Relaxed structures from a DFT study of As on Si's site next to a vacancy of Si in Si (Fd-3m)

They can include metastable forms and reference structures, such as a clean host or a free molecule. Learned potentials proposed many of the starting structures, and made any amorphous part.

A periodic cell (AsSi254, charge +1), relaxed in HSE06:
255
Lattice="-10.8781 10.8781 10.8781 10.8781 -10.8781 10.8781 10.8781 10.8781 -10.8781" pbc="T T T"
Si 9.52 9.518 -9.52
Si 14.954 6.795 -6.796
Si 12.215 9.496 -6.773
Si 9.515 12.235 -6.797
Si 13.587 8.139 -5.429
Si 8.153 8.159 -5.446
Si 5.44 10.877 -5.439
Si 10.858 10.868 -5.429
Si 6.795 6.803 -4.091
Si 12.231 6.785 -4.073
Si 9.504 9.512 -4.074
Si 6.796 12.243 -4.082
Si 4.078 14.963 -4.076
Si 5.442 2.723 -2.725
Si 10.878 2.726 -2.721
Si 16.319 2.719 -2.719
Si 2.727 5.431 -2.712
Si 13.604 5.435 -2.721
Si 8.173 5.454 -2.744
Si 5.444 8.159 -2.721
Si 10.879 8.16 -2.722
Si 2.719 10.876 -2.717
Si 8.153 10.885 -2.721
Si 5.437 13.601 -2.719
Si 6.817 4.099 -1.397
Si 12.248 4.076 -1.364
Si 4.078 6.8 -1.361
Si 9.523 6.804 -1.366
Si 14.958 6.793 -1.354
Si 1.361 9.512 -1.357
Si 6.795 9.529 -1.364
Si 4.076 12.241 -1.362
Si 9.512 12.239 -1.354
Si 1.402 4.075 -1.317
Si 12.231 9.512 -1.347
Si 0.015 0.002 0.011
Si 10.869 0.008 0.007
Si 13.602 2.717 0.001
Si 8.172 2.769 -0.015
Si 0.012 5.428 0.011
Si 5.487 5.453 -0.014
Si 10.901 5.454 -0.015
Si 2.727 8.15 0.007
Si 8.173 8.183 -0.016
Si 5.435 10.883 0.001
Si 2.708 13.599 -0.011
Si 5.414 0.07 0.062
Si 2.791 2.697 0.064
Si 9.553 4.098 1.341
Si 6.816 6.835 1.34
Si 4.071 -1.339 1.393
Si 9.475 -1.318 1.363
Si 1.381 1.353 1.393
Si 12.241 1.36 1.361
Si 17.676 1.355 1.354
Si 6.782 1.508 1.372
Si -1.359 4.074 1.364
Si 4.235 4.06 1.378
Si 14.959 4.076 1.362
Si 1.402 6.756 1.364
Si 12.248 6.803 1.362
Si -1.343 9.501 1.358
Si 4.078 9.523 1.361
Si 9.521 9.529 1.362
Si 1.355 12.238 1.354
Si 6.795 12.241 1.362
Si 4.074 14.958 1.354
Si 1.358 17.679 1.358
Si 5.434 -2.719 2.723
Si 10.851 -2.693 2.724
Si 13.599 -0.003 2.719
Si 19.036 0 2.715
Si 8.093 0.071 2.742
Si 0 2.715 2.724
Si 10.882 2.723 2.715
Si 16.319 2.717 2.721
Si -2.718 5.439 2.721
Si 2.792 5.374 2.741
Si 13.602 5.438 2.722
Si 8.172 5.454 2.669
Si 0.026 8.132 2.723
Si 5.442 8.164 2.715
Si 10.878 8.159 2.713
Si -2.71 10.867 2.718
Si 2.716 10.881 2.719
Si 8.157 10.883 2.722
Si -0.001 13.597 2.716
Si 5.436 13.6 2.721
Si 2.719 16.317 2.715
Si -0.009 19.029 2.718
Si 2.703 -0.015 2.786
Si 6.783 4.068 3.932
As 4.174 1.454 3.984
Si 9.508 -4.07 4.082
Si 14.954 -4.078 4.076
Si 12.236 -1.359 4.08
Si 17.674 -1.358 4.074
Si 6.764 -1.338 4.086
Si 9.525 1.362 4.077
Si 14.957 1.358 4.08
Si 1.381 4.045 4.086
Si -4.08 4.085 4.083
Si 12.241 4.078 4.079
Si -1.351 6.789 4.082
Si 4.08 6.808 4.077
Si 9.519 6.8 4.079
Si -4.075 9.514 4.079
Si 1.359 9.518 4.08
Si 6.796 9.523 4.079
Si -1.359 12.236 4.076
Si 4.077 12.238 4.08
Si 1.361 14.956 4.074
Si -1.367 17.671 4.078
Si 5.442 -5.44 5.439
Si 10.876 -5.434 5.442
Si 8.146 -2.705 5.437
Si 13.597 -2.723 5.441
Si 10.879 -0.003 5.442
Si -2.721 2.723 5.439
Si 8.094 2.696 5.368
Si 13.599 2.72 5.442
Si -5.439 5.449 5.449
Si 0.015 5.427 5.437
Si 5.414 5.377 5.369
Si 10.869 5.431 5.431
Si -2.715 8.157 5.442
Si 2.715 8.161 5.442
Si 8.15 8.151 5.431
Si 13.594 8.155 5.439
Si -0.004 10.878 5.441
Si 5.438 10.881 5.442
Si 10.874 10.876 5.439
Si -2.721 13.595 5.434
Si 2.718 13.599 5.439
Si 0 16.313 5.432
Si 5.372 -0.016 5.455
Si 2.704 2.653 5.454
Si 9.535 -6.798 6.816
Si 6.799 -4.077 6.799
Si 12.239 -4.082 6.805
Si 4.052 -1.383 6.821
Si 9.515 -1.36 6.798
Si 14.955 -1.36 6.799
Si 1.337 1.333 6.821
Si 6.764 1.352 6.777
Si 12.236 1.359 6.798
Si 4.071 4.045 6.777
Si -1.358 4.08 6.799
Si 9.475 4.076 6.757
Si -4.079 6.815 6.816
Si 1.359 6.797 6.798
Si 6.794 6.758 6.757
Si 12.231 6.796 6.797
Si -6.8 9.519 6.799
Si -1.364 9.52 6.804
Si 4.078 9.518 6.798
Si 9.515 9.513 6.797
Si -4.082 12.238 6.794
Si 1.358 12.236 6.799
Si 6.803 12.238 6.802
Si -1.357 14.955 6.787
Si 4.083 14.956 6.797
Si 8.146 0.002 8.143
Si 10.851 2.715 8.132
Si 2.72 5.428 8.143
Si 8.146 5.428 8.146
Si 5.434 8.133 8.133
Si 10.904 -8.163 8.185
Si 8.164 -5.438 8.161
Si 5.439 -2.728 8.166
Si 10.878 -2.722 8.161
Si 2.709 -0.01 8.178
Si -0.009 2.72 8.166
Si 5.434 2.715 8.158
Si -2.719 5.445 8.161
Si 13.593 5.444 8.16
Si -5.444 8.184 8.184
Si -0.003 8.16 8.161
Si 10.875 8.156 8.157
Si -2.728 10.886 8.166
Si 2.716 10.878 8.161
Si 8.163 10.875 8.16
Si 9.527 -9.521 9.528
Si 6.801 -6.799 9.518
Si 9.527 -4.085 9.523
Si 6.799 -1.36 9.516
Si 4.076 1.357 9.521
Si 9.508 1.357 9.509
Si -4.08 4.082 9.518
Si 1.358 4.08 9.516
Si 6.793 4.074 9.517
Si 12.22 4.08 9.501
Si -6.803 6.808 9.527
Si -1.366 6.808 9.523
Si 4.075 6.789 9.509
Si 9.512 6.794 9.509
Si -9.519 9.519 9.52
Si 1.353 9.52 9.521
Si 6.799 9.501 9.501
Si -6.799 12.24 9.509
Si -1.359 12.238 9.517
Si 4.081 12.236 9.517
Si -4.084 9.56 9.559
Si 8.16 -8.16 10.878
Si 5.442 -5.443 10.882
Si 2.725 -2.719 10.882
Si 8.164 -2.723 10.877
Si 0 0.007 10.882
Si 5.442 0 10.878
Si 10.876 -0.003 10.873
Si -2.724 2.723 10.882
Si 2.719 2.723 10.878
Si 8.158 2.718 10.876
Si -5.441 5.441 10.877
Si -0.004 5.445 10.877
Si 5.437 5.439 10.876
Si 10.874 5.44 10.872
Si -8.158 8.173 10.889
Si -2.732 8.171 10.889
Si 2.715 8.157 10.873
Si 8.159 8.156 10.872
Si 5.439 10.867 10.867
Si 6.801 -4.079 12.238
Si 4.083 -1.358 12.239
Si 1.361 1.364 12.239
Si 6.804 1.355 12.237
Si -1.361 4.082 12.238
Si 4.074 4.085 12.237
Si 9.517 4.079 12.235
Si -4.085 6.8 12.243
Si 1.341 6.816 12.236
Si 6.798 6.799 12.235
Si 4.078 9.515 12.232
Si 5.441 -2.72 13.598
Si 2.718 -0.001 13.596
Si -0.001 2.723 13.598
Si 5.436 2.717 13.595
Si -2.72 5.441 13.599
Si 2.708 5.45 13.596
Si 8.154 5.435 13.594
Si 5.437 8.158 13.594
Si 4.081 -4.078 14.959
Si 1.358 -1.36 14.959
Si -1.359 1.363 14.959
Si 4.077 1.358 14.957
Si -4.074 4.079 14.962
Si 1.355 4.085 14.957
Si 6.795 4.076 14.954
Si 5.439 -0.003 16.314
Si -2.71 2.721 16.328
Si 2.716 2.72 16.314
Si 5.435 5.438 16.312
Si 1.359 1.359 17.677
Si 4.078 4.078 17.672
Si 2.715 -0.003 19.034

A periodic cell (AsSi254, charge +1), relaxed in HSE06:
255
Lattice="-10.8781 10.8781 10.8781 10.8781 -10.8781 10.8781 10.8781 10.8781 -10.8781" pbc="T T T"
Si 9.526 9.525 -9.515
Si 10.88 8.162 -8.157
Si 8.161 10.886 -8.162
Si 9.519 6.801 -6.801
Si 12.23 9.512 -6.772
Si 8.156 8.168 -5.452
Si 13.591 8.146 -5.426
Si 5.438 10.877 -5.436
Si 10.864 10.873 -5.426
Si 14.959 4.079 -4.08
Si 6.795 6.81 -4.104
Si 12.233 6.789 -4.074
Si 9.507 9.515 -4.074
Si 6.798 12.241 -4.08
Si 4.079 14.961 -4.075
Si 8.181 5.462 -2.772
Si 10.868 2.723 -2.72
Si 16.318 2.72 -2.718
Si 2.725 5.431 -2.72
Si 13.6 5.434 -2.718
Si 5.441 8.149 -2.72
Si 10.879 8.161 -2.721
Si 8.153 10.881 -2.718
Si 5.439 13.6 -2.718
Si 2.721 16.323 -2.714
Si 9.498 1.368 -1.358
Si 6.83 4.111 -1.432
Si 12.239 4.074 -1.364
Si 4.086 6.78 -1.358
Si 9.519 6.801 -1.372
Si 1.365 9.501 -1.353
Si 6.792 9.521 -1.364
Si 4.075 12.237 -1.364
Si 1.403 4.068 -1.331
Si 14.956 6.789 -1.35
Si 12.228 9.51 -1.34
Si 9.507 12.238 -1.35
Si 0.019 0.004 0.01
Si 10.849 0.015 0.007
Si 16.314 0 -0.001
Si 5.407 0.074 0.025
Si 2.792 2.688 0.025
Si 13.595 2.715 -0.001
Si 8.126 2.762 -0.026
Si 0.027 5.421 0.009
Si 5.48 5.407 -0.025
Si 10.886 5.447 -0.014
Si 16.32 5.432 0.006
Si 2.733 8.131 0.007
Si 8.165 8.168 -0.014
Si 13.6 8.154 0.008
Si 0.007 10.864 0.002
Si 5.433 10.877 -0.001
Si 10.872 10.881 0.008
Si 2.718 13.595 -0.001
Si 8.15 13.602 0.006
Si 0.004 16.32 0.005
Si 9.533 4.074 1.331
Si 6.793 6.815 1.331
Si 14.951 -1.357 1.359
Si 4.076 -1.325 1.381
Si 9.412 -1.257 1.374
Si 1.393 1.358 1.381
Si 12.231 1.359 1.359
Si 17.679 1.364 1.356
Si 6.555 1.685 1.353
Si 4.403 3.836 1.354
Si -1.349 4.073 1.364
Si 14.958 4.071 1.361
Si 1.462 6.694 1.374
Si 12.24 6.793 1.362
Si -1.321 9.476 1.365
Si 4.078 9.513 1.359
Si 9.512 9.522 1.361
Si 1.362 12.233 1.359
Si 6.789 12.239 1.361
Si -1.355 14.958 1.364
Si 4.082 14.961 1.356
Si 1.366 17.686 1.363
Si 5.431 -2.705 2.721
Si 10.812 -2.656 2.718
Si 16.313 -2.713 2.719
Si 13.591 0.002 2.721
Si 7.977 0.182 2.699
Si 0.013 2.712 2.721
Si 10.875 2.726 2.716
Si 16.318 2.718 2.725
Si 2.9 5.258 2.699
Si -2.711 5.433 2.722
Si 13.599 5.433 2.72
Si 8.178 5.46 2.659
Si 0.063 8.094 2.718
Si 5.444 8.156 2.716
Si 10.876 8.158 2.71
Si -2.695 10.852 2.717
Si 2.721 10.873 2.721
Si 8.151 10.881 2.719
Si 0.005 13.594 2.719
Si 5.436 13.6 2.725
Si -2.72 16.318 2.718
Si 2.726 16.321 2.716
Si 2.722 0.003 2.782
As 4.185 1.467 4.02
Si 4.08 -4.074 4.082
Si 9.5 -4.058 4.08
Si 14.949 -4.072 4.074
Si 12.224 -1.354 4.078
Si 17.676 -1.35 4.072
Si 6.757 -1.308 4.074
Si -1.356 1.362 4.082
Si 9.5 1.365 4.056
Si 14.955 1.358 4.082
Si 1.411 4.039 4.074
Si -4.077 4.082 4.085
Si 12.239 4.074 4.079
Si -1.339 6.781 4.08
Si 4.083 6.781 4.056
Si 9.524 6.805 4.097
Si 14.96 6.792 4.077
Si -4.07 9.508 4.076
Si 1.365 9.506 4.078
Si 6.792 9.521 4.079
Si 12.233 9.515 4.082
Si -1.354 12.23 4.074
Si 4.077 12.237 4.082
Si 9.511 12.241 4.077
Si 1.368 14.957 4.072
Si 6.961 4.242 4.217
Si 5.441 -5.435 5.442
Si 10.869 -5.426 5.438
Si 8.138 -2.686 5.427
Si 13.589 -2.718 5.438
Si 10.86 0.002 5.431
Si -2.717 2.722 5.441
Si 13.597 2.718 5.445
Si -5.437 5.445 5.448
Si 0.032 5.419 5.427
Si 10.878 5.431 5.439
Si 2.721 8.141 5.431
Si 13.596 8.15 5.431
Si -2.708 8.151 5.438
Si 8.149 8.16 5.439
Si 0.001 10.87 5.438
Si 5.437 10.879 5.445
Si 10.868 10.877 5.431
Si -2.718 13.593 5.427
Si 2.717 13.598 5.442
Si 0.008 16.316 5.426
Si 5.374 -0.015 5.472
Si 2.703 2.656 5.472
Si 8.152 2.673 5.457
Si 5.392 5.434 5.457
Si 9.531 -6.795 6.81
Si 6.799 -4.067 6.796
Si 12.237 -4.081 6.801
Si 4.052 -1.381 6.835
Si 9.512 -1.359 6.799
Si 14.954 -1.364 6.8
Si 1.337 1.334 6.836
Si 6.761 1.343 6.816
Si 12.229 1.355 6.795
Si 4.061 4.042 6.816
Si -1.349 4.081 6.796
Si 9.513 4.094 6.812
Si -4.077 6.812 6.81
Si 1.36 6.793 6.799
Si 6.812 6.795 6.812
Si 12.238 6.799 6.802
Si -1.363 9.519 6.801
Si 4.074 9.511 6.795
Si 9.517 9.519 6.802
Si -4.081 12.237 6.785
Si 1.354 12.235 6.8
Si 6.802 12.239 6.803
Si -1.349 14.955 6.774
Si -5.438 13.6 8.14
Si 10.901 -8.161 8.174
Si 8.166 -5.433 8.158
Si 5.44 -2.729 8.174
Si 10.878 -2.722 8.159
Si 2.708 -0.011 8.19
Si 8.152 -0.007 8.163
Si 13.593 -0.008 8.16
Si -0.011 2.722 8.174
Si 5.435 2.716 8.185
Si 10.874 2.707 8.163
Si -2.714 5.447 8.158
Si 2.711 5.433 8.163
Si 8.152 5.434 8.178
Si -5.442 8.183 8.174
Si -0.004 8.16 8.159
Si 5.426 8.155 8.163
Si 10.875 8.156 8.159
Si -2.729 10.885 8.158
Si 2.71 10.874 8.16
Si 8.163 10.88 8.165
Si 9.531 -9.517 9.527
Si 6.803 -6.796 9.516
Si 9.536 -4.089 9.527
Si 6.802 -1.369 9.53
Si 9.514 1.35 9.525
Si 4.073 1.354 9.538
Si -4.078 4.084 9.516
Si 1.349 4.083 9.53
Si 6.794 4.076 9.539
Si 12.235 4.084 9.518
Si -6.799 6.813 9.527
Si -1.37 6.817 9.527
Si 4.068 6.796 9.525
Si 9.521 6.802 9.527
Si 1.341 9.525 9.525
Si 6.802 9.516 9.518
Si -4.092 9.563 9.547
Si -6.815 12.223 9.47
Si 4.078 12.235 9.514
Si 8.164 -8.155 10.877
Si 8.172 -2.732 10.883
Si 5.443 -0.005 10.888
Si 2.713 2.725 10.888
Si 8.163 2.715 10.888
Si -5.437 5.445 10.877
Si 5.433 5.445 10.888
Si -0.014 5.453 10.883
Si -8.156 8.179 10.888
Si -2.739 8.187 10.887
Si 2.704 8.167 10.88
Si 8.16 8.163 10.883
Si 6.805 -4.087 12.241
Si 4.081 -1.365 12.244
Si 6.809 1.347 12.245
Si 1.354 1.362 12.244
Si -1.369 4.086 12.241
Si 4.066 4.091 12.245
Si -4.087 6.811 12.242
Si 1.316 6.839 12.243
Si 6.798 6.804 12.242
Si 5.444 -2.726 13.598
Si 2.715 -0.003 13.596
Si -0.008 2.726 13.598
Si 5.436 2.718 13.596
Si -2.727 5.449 13.6
Si 2.693 5.465 13.595
Si 4.076 1.357 14.954
Si -4.077 4.083 14.963
Si 1.349 4.09 14.955
Si 6.797 4.079 14.953
Si 5.442 -0.006 16.306
Si -2.714 2.722 16.326
Si 2.713 2.723 16.306
Si 5.433 5.442 16.305
Si 4.079 -1.367 17.663
Si 1.352 1.361 17.663
Si 4.077 4.079 17.663
Si 2.704 -0.014 19.004
Si 1.36 -1.358 20.393

A periodic cell (AsSi254, net moment 1 μB), relaxed in HSE06:
255
Lattice="-10.8781 10.8781 10.8781 10.8781 -10.8781 10.8781 10.8781 10.8781 -10.8781" pbc="T T T"
Si 9.525 9.525 -9.518
Si 10.879 8.161 -8.158
Si 8.162 10.888 -8.163
Si 12.228 9.51 -6.776
Si 8.156 8.169 -5.455
Si 13.593 8.149 -5.427
Si 5.437 10.876 -5.437
Si 10.868 10.875 -5.427
Si 14.959 4.08 -4.081
Si 6.796 6.811 -4.106
Si 12.234 6.79 -4.076
Si 4.076 9.511 -4.077
Si 9.509 9.516 -4.076
Si 6.799 12.24 -4.081
Si 4.076 14.96 -4.078
Si 8.182 5.463 -2.775
Si 10.863 2.722 -2.717
Si 16.318 2.719 -2.72
Si 2.726 5.431 -2.721
Si 13.598 5.434 -2.718
Si 5.44 8.144 -2.717
Si 10.879 8.16 -2.721
Si 8.152 10.879 -2.718
Si 5.438 13.599 -2.72
Si 2.72 16.323 -2.715
Si 9.486 1.374 -1.35
Si 6.831 4.112 -1.437
Si 12.234 4.076 -1.362
Si 4.093 6.767 -1.35
Si 9.519 6.8 -1.371
Si 14.956 6.791 -1.353
Si 1.368 9.497 -1.352
Si 6.795 9.516 -1.362
Si 4.075 12.235 -1.365
Si 9.51 12.238 -1.352
Si 1.363 14.959 -1.355
Si 1.402 4.063 -1.337
Si 12.229 9.51 -1.342
Si 0.018 0.003 0.006
Si 10.843 0.018 0.007
Si 16.315 0.005 0.001
Si 5.404 0.075 0.011
Si 2.794 2.686 0.011
Si 13.591 2.714 -0.002
Si 8.11 2.765 -0.015
Si 0.034 5.42 0.008
Si 5.484 5.391 -0.015
Si 10.876 5.441 -0.007
Si 16.319 5.432 0.004
Si 2.737 8.125 0.007
Si 8.16 8.158 -0.007
Si 13.597 8.152 0.008
Si 0.008 10.863 -0.001
Si 5.432 10.873 -0.002
Si 10.87 10.878 0.008
Si 2.724 13.596 0.002
Si 8.15 13.601 0.004
Si 0.005 16.321 0.004
Si 6.48 1.726 1.345
Si 4.445 3.761 1.345
Si 9.509 4.088 1.345
Si 6.807 6.79 1.345
Si 14.949 -1.354 1.357
Si 4.074 -1.324 1.371
Si 9.392 -1.235 1.378
Si 1.394 1.356 1.371
Si 12.223 1.365 1.361
Si 17.678 1.368 1.357
Si -1.345 4.072 1.362
Si 14.955 4.071 1.359
Si 1.484 6.673 1.379
Si 12.234 6.794 1.362
Si -1.312 9.47 1.364
Si 4.084 9.504 1.361
Si 9.513 9.516 1.362
Si 1.365 12.23 1.357
Si 6.79 12.236 1.359
Si -1.355 14.957 1.36
Si 4.087 14.96 1.357
Si 1.366 17.685 1.36
Si 5.43 -2.699 2.718
Si 16.312 -2.712 2.716
Si 10.801 -2.643 2.714
Si 13.586 0.005 2.719
Si 7.946 0.219 2.694
Si 0.02 2.711 2.718
Si 10.859 2.728 2.715
Si 16.317 2.72 2.725
Si 2.937 5.227 2.694
Si -2.708 5.432 2.72
Si 8.163 5.444 2.714
Si 13.593 5.43 2.718
Si 0.076 8.083 2.714
Si 5.447 8.14 2.715
Si 10.878 8.159 2.72
Si -2.691 10.849 2.714
Si 2.724 10.868 2.719
Si 8.148 10.874 2.718
Si 0.007 13.593 2.716
Si 5.439 13.598 2.726
Si 2.728 16.322 2.715
Si 2.718 -0.001 2.776
As 4.18 1.462 4.005
Si 4.081 -4.071 4.08
Si 9.498 -4.053 4.078
Si 14.947 -4.07 4.072
Si 6.755 -1.297 4.068
Si 12.217 -1.347 4.078
Si 17.675 -1.349 4.069
Si -1.353 1.363 4.08
Si 9.472 1.385 4.067
Si 14.952 1.359 4.082
Si 1.422 4.036 4.068
Si -4.076 4.083 4.083
Si 6.827 4.108 4.091
Si 12.228 4.075 4.079
Si -1.334 6.78 4.078
Si 4.104 6.754 4.067
Si 9.52 6.801 4.084
Si 14.957 6.79 4.072
Si -4.068 9.507 4.073
Si 1.372 9.498 4.078
Si 6.794 9.51 4.079
Si -1.351 12.228 4.072
Si 4.077 12.233 4.082
Si 9.508 12.238 4.072
Si 1.37 14.957 4.069
Si -1.36 17.678 4.075
Si 5.441 -5.433 5.44
Si 10.868 -5.423 5.435
Si 8.136 -2.679 5.422
Si 13.585 -2.714 5.435
Si 10.848 0.013 5.423
Si -2.715 2.722 5.44
Si 8.142 2.731 5.449
Si 13.591 2.719 5.442
Si -5.438 5.444 5.445
Si 0.04 5.417 5.422
Si 5.449 5.423 5.449
Si 10.871 5.434 5.443
Si -2.705 8.149 5.435
Si 2.732 8.129 5.423
Si 13.595 8.147 5.427
Si 8.152 8.152 5.443
Si 0.004 10.867 5.435
Si 5.438 10.872 5.442
Si 10.866 10.876 5.427
Si -2.717 13.592 5.424
Si 2.717 13.596 5.442
Si 0.01 16.316 5.424
Si 5.378 -0.002 5.47
Si 2.716 2.66 5.471
Si 9.53 -6.796 6.806
Si 6.8 -4.064 6.793
Si 12.238 -4.081 6.8
Si 4.056 -1.373 6.831
Si 9.512 -1.354 6.797
Si 1.345 1.337 6.831
Si 6.777 1.361 6.798
Si 12.223 1.357 6.794
Si -1.345 4.082 6.793
Si 4.08 4.058 6.798
Si 9.513 4.081 6.814
Si -4.077 6.811 6.806
Si 1.365 6.793 6.797
Si 6.8 6.794 6.814
Si 12.235 6.796 6.798
Si -1.362 9.519 6.8
Si 4.076 9.504 6.794
Si 9.514 9.516 6.798
Si -4.08 12.237 6.783
Si 1.351 12.235 6.801
Si 6.801 12.236 6.8
Si -1.348 14.955 6.772
Si -5.438 13.599 8.137
Si 10.9 -8.16 8.169
Si 8.167 -5.431 8.156
Si 5.441 -2.725 8.172
Si 10.878 -2.72 8.156
Si 2.71 -0.009 8.19
Si 8.149 0.001 8.156
Si 13.59 -0.008 8.157
Si -0.007 2.722 8.172
Si 5.437 2.718 8.174
Si 10.879 2.718 8.167
Si -2.712 5.448 8.156
Si 2.719 5.43 8.156
Si 8.158 5.439 8.174
Si -5.441 8.181 8.169
Si -0.002 8.159 8.156
Si 5.436 8.16 8.167
Si 10.875 8.156 8.157
Si -2.728 10.886 8.157
Si 2.71 10.871 8.156
Si 8.164 10.88 8.163
Si 9.53 -9.517 9.523
Si 6.803 -6.796 9.513
Si 9.54 -4.09 9.526
Si 6.806 -1.365 9.526
Si 4.078 1.359 9.533
Si 9.518 1.351 9.521
Si -4.077 4.084 9.513
Si 1.353 4.087 9.526
Si 6.797 4.078 9.531
Si -6.799 6.812 9.523
Si -1.371 6.821 9.526
Si 4.07 6.799 9.521
Si 9.52 6.801 9.525
Si 1.338 9.528 9.526
Si 6.799 9.523 9.523
Si -4.096 9.562 9.541
Si -6.824 12.214 9.454
Si 4.075 12.235 9.513
Si 8.166 -8.154 10.875
Si 8.174 -2.732 10.881
Si 5.444 -0.005 10.885
Si 2.714 2.725 10.885
Si 8.163 2.715 10.883
Si -5.435 5.447 10.875
Si 5.434 5.445 10.883
Si -0.013 5.455 10.881
Si -8.156 8.178 10.884
Si -2.739 8.193 10.886
Si 2.703 8.167 10.877
Si 8.161 8.165 10.882
Si 6.806 -4.087 12.238
Si 4.081 -1.364 12.241
Si 6.812 1.347 12.242
Si 1.354 1.362 12.241
Si -1.369 4.088 12.238
Si 4.065 4.094 12.242
Si -4.087 6.815 12.24
Si 1.31 6.847 12.242
Si 6.798 6.805 12.239
Si 5.443 -2.728 13.596
Si 2.719 0 13.595
Si -0.009 2.725 13.596
Si 5.439 2.72 13.592
Si 8.159 5.44 13.593
Si -2.727 5.451 13.598
Si 2.689 5.468 13.592
Si 6.798 4.08 14.95
Si 1.359 -1.359 14.954
Si 4.079 1.36 14.95
Si -4.077 4.083 14.962
Si 1.347 4.092 14.951
Si 5.443 -0.006 16.303
Si -2.715 2.721 16.323
Si 2.713 2.724 16.303
Si 5.433 5.443 16.302
Si 4.079 -1.371 17.655
Si 1.348 1.36 17.655
Si 4.078 4.079 17.661
Si 2.7 -0.018 18.991
Si 1.359 -1.359 20.388
